Relaxed structures from a DFT study of acetylacetone (enol) adsorbed on Ge(100)-(2×1), with one OH and one H on each dimer, and every OH on the same side of the row

They can include metastable forms and reference structures, such as a clean host or a free molecule. Learned potentials proposed many of the starting structures, and made any amorphous part.

A slab (C5Ge56H32O6), relaxed in r2SCAN+rVV10 with the first 32 atoms held:
99
Lattice="11.3135 0 0 0 11.3135 0 0 0 32" pbc="T T F"
H 3.679 0.85 5.012
H 9.329 0.845 5
H 4.81 1.982 5.005
H 10.466 1.981 5.005
H 0.845 3.673 5
H 6.507 3.678 5.011
H 1.98 4.81 5.005
H 7.639 4.811 5.005
H 3.673 6.502 5
H 9.335 6.507 5.012
H 4.809 7.638 5.005
H 10.467 7.639 5.005
H 0.85 9.335 5.012
H 6.502 9.33 5
H 1.982 10.467 5.005
H 7.637 10.466 5.005
Ge 2.828 0 5.94
Ge 8.485 0 5.94
Ge 0 2.828 5.94
Ge 5.657 2.828 5.94
Ge 2.828 5.657 5.94
Ge 8.485 5.657 5.94
Ge 0 8.485 5.94
Ge 5.657 8.485 5.94
Ge 1.414 1.414 7.354
Ge 7.071 1.414 7.354
Ge 4.243 4.243 7.354
Ge 9.899 4.243 7.354
Ge 1.414 7.071 7.354
Ge 7.071 7.071 7.354
Ge 4.243 9.899 7.354
Ge 9.899 9.899 7.354
Ge 11.29 0.017 8.761
Ge 8.499 2.799 8.761
Ge 2.809 2.853 8.758
Ge 0.027 5.644 8.761
Ge 5.633 5.676 8.759
Ge 2.84 8.46 8.762
Ge 8.47 8.507 8.76
Ge 5.685 11.3 8.761
Ge 4.254 1.43 10.088
Ge 7.055 4.229 10.088
Ge 9.918 7.088 10.096
Ge 1.399 9.886 10.098
Ge 1.419 4.246 10.249
Ge 4.234 7.062 10.248
Ge 7.086 9.907 10.248
Ge 9.889 1.4 10.251
Ge 8.513 5.627 11.409
Ge 2.854 11.295 11.417
Ge 5.642 2.841 11.501
Ge 11.3 8.502 11.517
Ge 11.311 2.821 11.678
Ge 2.825 5.654 11.727
Ge 5.66 8.488 11.669
Ge 8.492 11.305 11.743
Ge 1.499 1.325 12.927
Ge 7.166 6.987 12.904
Ge 6.992 1.487 13.029
Ge 9.834 4.304 12.986
Ge 1.345 7.14 13.036
Ge 4.189 9.971 12.979
Ge 4.292 4.18 13.086
Ge 9.97 9.843 13.12
Ge 6.243 5.163 14.223
Ge 5.133 0.504 14.276
Ge 3.32 2.252 14.262
Ge 7.982 3.348 14.267
Ge 10.793 6.149 14.263
Ge 8.987 7.894 14.256
Ge 2.357 8.998 14.258
Ge 0.621 10.809 14.279
H 5.488 0.112 15.719
H 8.358 3.012 15.721
H 11.11 5.724 15.701
H 2.819 8.676 15.684
O 0.461 0.167 15.936
O 2.726 2.622 15.922
O 6.03 5.918 15.857
O 8.39 8.201 15.927
H 7.644 7.608 16.104
H 2.064 1.954 16.158
H 5.451 5.408 16.433
H 0.398 10.729 16.561
H 1.427 7.888 17.203
O 0.408 9.061 17.297
O 1.706 6.93 17.397
H 1.131 4.408 17.545
H 9.356 10.032 17.641
C 10.813 8.527 17.995
C 0.702 6.413 18.071
C 0.883 4.987 18.438
C 10.907 7.164 18.391
C 9.666 9.37 18.448
H 8.818 8.77 18.771
H 11.305 4.581 18.91
H 10.101 6.708 18.947
H 1.731 4.891 19.119
H 10.006 9.986 19.286

A slab (C5Ge56H32O6), relaxed in r2SCAN+rVV10 with the first 32 atoms held:
99
Lattice="11.3135 0 0 0 11.3135 0 0 0 32" pbc="T T F"
H 3.679 0.85 5.012
H 9.329 0.845 5
H 4.81 1.982 5.005
H 10.466 1.981 5.005
H 0.845 3.673 5
H 6.507 3.678 5.011
H 1.98 4.81 5.005
H 7.639 4.811 5.005
H 3.673 6.502 5
H 9.335 6.507 5.012
H 4.809 7.638 5.005
H 10.467 7.639 5.005
H 0.85 9.335 5.012
H 6.502 9.33 5
H 1.982 10.467 5.005
H 7.637 10.466 5.005
Ge 2.828 0 5.94
Ge 8.485 0 5.94
Ge 0 2.828 5.94
Ge 5.657 2.828 5.94
Ge 2.828 5.657 5.94
Ge 8.485 5.657 5.94
Ge 0 8.485 5.94
Ge 5.657 8.485 5.94
Ge 1.414 1.414 7.354
Ge 7.071 1.414 7.354
Ge 4.243 4.243 7.354
Ge 9.899 4.243 7.354
Ge 1.414 7.071 7.354
Ge 7.071 7.071 7.354
Ge 4.243 9.899 7.354
Ge 9.899 9.899 7.354
Ge 11.289 0.018 8.759
Ge 8.495 2.804 8.762
Ge 2.815 2.85 8.759
Ge 0.028 5.644 8.761
Ge 5.634 5.674 8.762
Ge 2.843 8.455 8.761
Ge 8.465 8.51 8.757
Ge 5.685 11.3 8.761
Ge 4.263 1.432 10.095
Ge 7.055 4.23 10.1
Ge 9.91 7.089 10.088
Ge 1.399 9.885 10.088
Ge 9.889 1.405 10.246
Ge 1.432 4.252 10.246
Ge 4.234 7.058 10.253
Ge 7.075 9.901 10.25
Ge 8.508 5.642 11.416
Ge 2.86 11.281 11.406
Ge 5.644 2.844 11.521
Ge 11.3 8.498 11.501
Ge 0.005 2.831 11.662
Ge 2.837 5.649 11.744
Ge 5.654 8.477 11.684
Ge 8.481 11.31 11.728
Ge 1.509 1.329 12.893
Ge 7.155 6.98 12.935
Ge 7.002 1.481 13.04
Ge 9.85 4.317 12.968
Ge 1.337 7.146 13.029
Ge 4.178 9.963 12.991
Ge 4.314 4.187 13.124
Ge 9.949 9.837 13.086
Ge 8.027 3.339 14.247
Ge 0.587 10.824 14.218
Ge 5.132 0.497 14.273
Ge 3.321 2.238 14.252
Ge 6.286 5.141 14.284
Ge 10.792 6.159 14.273
Ge 8.981 7.908 14.263
Ge 2.324 9.007 14.269
H 5.44 0.081 15.716
H 8.508 3.033 15.669
H 11.146 5.762 15.716
H 2.697 8.671 15.723
O 0.381 0.281 15.847
O 2.696 2.541 15.915
O 8.393 8.278 15.926
O 6.141 5.782 15.955
H 1.955 1.94 16.084
H 7.744 7.6 16.171
H 11.106 11.101 16.428
H 6.114 5.019 16.57
H 7.224 2.164 17.123
O 7.522 1.207 17.285
O 6.209 3.334 17.314
H 6.992 9.998 17.467
H 3.452 3.587 17.775
C 6.585 0.68 18.044
C 5.369 2.789 18.084
C 6.808 10.567 18.382
C 5.51 1.426 18.47
C 4.207 3.592 18.567
H 4.515 4.624 18.738
H 5.964 10.145 18.922
H 7.711 10.473 18.992
H 4.763 0.966 19.1
H 3.765 3.174 19.47

A slab (C5Ge56H32O6), relaxed in r2SCAN+rVV10 with the first 32 atoms held:
99
Lattice="11.3135 0 0 0 11.3135 0 0 0 32" pbc="T T F"
H 3.679 0.85 5.012
H 9.329 0.845 5
H 4.81 1.982 5.005
H 10.466 1.981 5.005
H 0.845 3.673 5
H 6.507 3.678 5.011
H 1.98 4.81 5.005
H 7.639 4.811 5.005
H 3.673 6.502 5
H 9.335 6.507 5.012
H 4.809 7.638 5.005
H 10.467 7.639 5.005
H 0.85 9.335 5.012
H 6.502 9.33 5
H 1.982 10.467 5.005
H 7.637 10.466 5.005
Ge 2.828 0 5.94
Ge 8.485 0 5.94
Ge 0 2.828 5.94
Ge 5.657 2.828 5.94
Ge 2.828 5.657 5.94
Ge 8.485 5.657 5.94
Ge 0 8.485 5.94
Ge 5.657 8.485 5.94
Ge 1.414 1.414 7.354
Ge 7.071 1.414 7.354
Ge 4.243 4.243 7.354
Ge 9.899 4.243 7.354
Ge 1.414 7.071 7.354
Ge 7.071 7.071 7.354
Ge 4.243 9.899 7.354
Ge 9.899 9.899 7.354
Ge 11.29 0.015 8.76
Ge 8.495 2.8 8.762
Ge 2.809 2.856 8.757
Ge 0.027 5.645 8.761
Ge 5.633 5.675 8.759
Ge 2.842 8.454 8.761
Ge 8.471 8.508 8.761
Ge 5.686 11.301 8.76
Ge 4.261 1.44 10.085
Ge 7.052 4.231 10.093
Ge 9.916 7.086 10.098
Ge 1.397 9.879 10.093
Ge 9.886 1.397 10.247
Ge 7.085 9.908 10.248
Ge 1.422 4.252 10.25
Ge 4.238 7.06 10.251
Ge 8.508 5.63 11.414
Ge 2.862 11.29 11.391
Ge 5.637 2.851 11.513
Ge 11.303 8.495 11.521
Ge 11.303 2.826 11.665
Ge 2.833 5.653 11.737
Ge 5.669 8.482 11.671
Ge 8.486 11.309 11.744
Ge 1.502 1.324 12.884
Ge 7.158 6.974 12.922
Ge 6.994 1.498 13.035
Ge 9.829 4.3 12.983
Ge 1.351 7.136 13.047
Ge 4.194 9.976 12.961
Ge 4.293 4.186 13.116
Ge 9.95 9.826 13.117
Ge 3.307 2.233 14.244
Ge 2.362 9.014 14.244
Ge 0.613 10.81 14.221
Ge 5.132 0.504 14.268
Ge 7.982 3.357 14.282
Ge 6.237 5.165 14.283
Ge 10.802 6.13 14.268
Ge 8.989 7.87 14.277
H 5.469 0.106 15.714
H 8.377 3.002 15.725
H 11.129 5.666 15.693
H 2.821 8.768 15.685
O 0.457 0.252 15.866
O 2.661 2.526 15.9
O 6.085 5.819 15.946
O 8.438 8.159 15.965
H 1.942 1.895 16.064
H 7.676 7.586 16.144
H 5.153 5.95 16.231
H 0.208 10.921 16.537
O 3.519 6.13 16.9
H 2.275 7.084 16.877
O 1.352 7.352 17.202
H 3.873 3.342 17.573
C 3.157 5.303 17.784
H 10.237 6.739 17.856
H 5.122 4.513 18.035
C 1.007 6.417 18.066
C 4.089 4.214 18.2
C 1.864 5.391 18.38
C 10.972 6.602 18.654
H 1.56 4.649 19.103
H 3.931 3.929 19.24
H 10.689 5.76 19.28
H 10.958 7.517 19.252

A slab (C5Ge56H32O6), relaxed in r2SCAN+rVV10 with the first 32 atoms held:
99
Lattice="11.3135 0 0 0 11.3135 0 0 0 32" pbc="T T F"
H 3.679 0.85 5.012
H 9.329 0.845 5
H 4.81 1.982 5.005
H 10.466 1.981 5.005
H 0.845 3.673 5
H 6.507 3.678 5.011
H 1.98 4.81 5.005
H 7.639 4.811 5.005
H 3.673 6.502 5
H 9.335 6.507 5.012
H 4.809 7.638 5.005
H 10.467 7.639 5.005
H 0.85 9.335 5.012
H 6.502 9.33 5
H 1.982 10.467 5.005
H 7.637 10.466 5.005
Ge 2.828 0 5.94
Ge 8.485 0 5.94
Ge 0 2.828 5.94
Ge 5.657 2.828 5.94
Ge 2.828 5.657 5.94
Ge 8.485 5.657 5.94
Ge 0 8.485 5.94
Ge 5.657 8.485 5.94
Ge 1.414 1.414 7.354
Ge 7.071 1.414 7.354
Ge 4.243 4.243 7.354
Ge 9.899 4.243 7.354
Ge 1.414 7.071 7.354
Ge 7.071 7.071 7.354
Ge 4.243 9.899 7.354
Ge 9.899 9.899 7.354
Ge 11.292 0.021 8.764
Ge 2.811 2.849 8.757
Ge 8.502 2.809 8.756
Ge 0.024 5.641 8.76
Ge 5.632 5.682 8.765
Ge 2.843 8.467 8.762
Ge 8.464 8.503 8.758
Ge 5.68 11.291 8.759
Ge 4.25 1.418 10.087
Ge 7.074 4.245 10.089
Ge 9.904 7.078 10.091
Ge 1.41 9.898 10.102
Ge 9.89 1.414 10.247
Ge 1.431 4.254 10.243
Ge 7.064 9.885 10.248
Ge 4.233 7.078 10.257
Ge 5.659 2.834 11.459
Ge 8.498 5.654 11.45
Ge 11.308 8.486 11.479
Ge 2.856 11.298 11.454
Ge 0.006 2.844 11.674
Ge 2.831 5.666 11.726
Ge 5.651 8.479 11.722
Ge 8.475 11.297 11.694
Ge 1.486 1.348 12.951
Ge 6.992 1.466 12.987
Ge 4.355 4.205 13.026
Ge 9.853 4.32 12.993
Ge 7.13 6.965 12.998
Ge 1.329 7.146 13.035
Ge 9.946 9.827 13.028
Ge 4.172 9.97 13.047
Ge 3.352 2.322 14.195
Ge 8.04 3.269 14.229
Ge 0.54 10.81 14.22
Ge 5.134 0.536 14.289
Ge 6.312 5.036 14.285
Ge 10.773 6.186 14.293
Ge 8.963 7.95 14.271
Ge 2.289 9.015 14.28
H 5.509 0.211 15.742
H 8.403 2.908 15.676
H 11.147 5.793 15.735
O 2.808 2.969 15.83
H 2.571 8.686 15.751
O 0.223 0.157 15.876
O 8.449 8.457 15.915
O 6.199 5.301 16.031
H 3.043 4.671 16.09
H 7.525 8.203 16.067
H 2.063 2.456 16.166
O 3.358 5.607 16.188
H 5.708 6.14 16.178
O 5.291 7.783 16.274
H 10.916 10.918 16.363
C 4.61 8.085 17.267
C 3.066 6.082 17.387
H 1.173 5.138 17.64
H 5.802 9.825 17.629
H 4.053 10.109 17.61
C 3.592 7.252 17.859
C 4.84 9.418 17.931
C 2.106 5.274 18.194
H 2.528 4.28 18.367
H 3.199 7.589 18.809
H 4.781 9.345 19.018
H 1.891 5.74 19.152
